Relaxed crystal structures

YTi2N2 (Immm), relaxed in r2SCAN:
{"group": "Immm", "cell": {"a": 3.225, "b": 4.116, "c": 10.369}, "sites": [["Y", "2a", 0, 0, 0], ["Ti", "4i", 0, 0, 0.3024], ["N", "4j", 0.5, 0, 0.1749]]}

LaZr2N2 (Immm), relaxed in r2SCAN:
{"group": "Immm", "cell": {"a": 3.458, "b": 4.485, "c": 11.231}, "sites": [["La", "2a", 0, 0, 0], ["Zr", "4i", 0, 0, 0.3087], ["N", "4j", 0.5, 0, 0.1805]]}

HfZr2N2 (Immm), relaxed in r2SCAN:
{"group": "Immm", "cell": {"a": 3.246, "b": 4.526, "c": 9.812}, "sites": [["Hf", "2a", 0, 0, 0], ["Zr", "4i", 0, 0, 0.32], ["N", "4j", 0.5, 0, 0.1592]]}
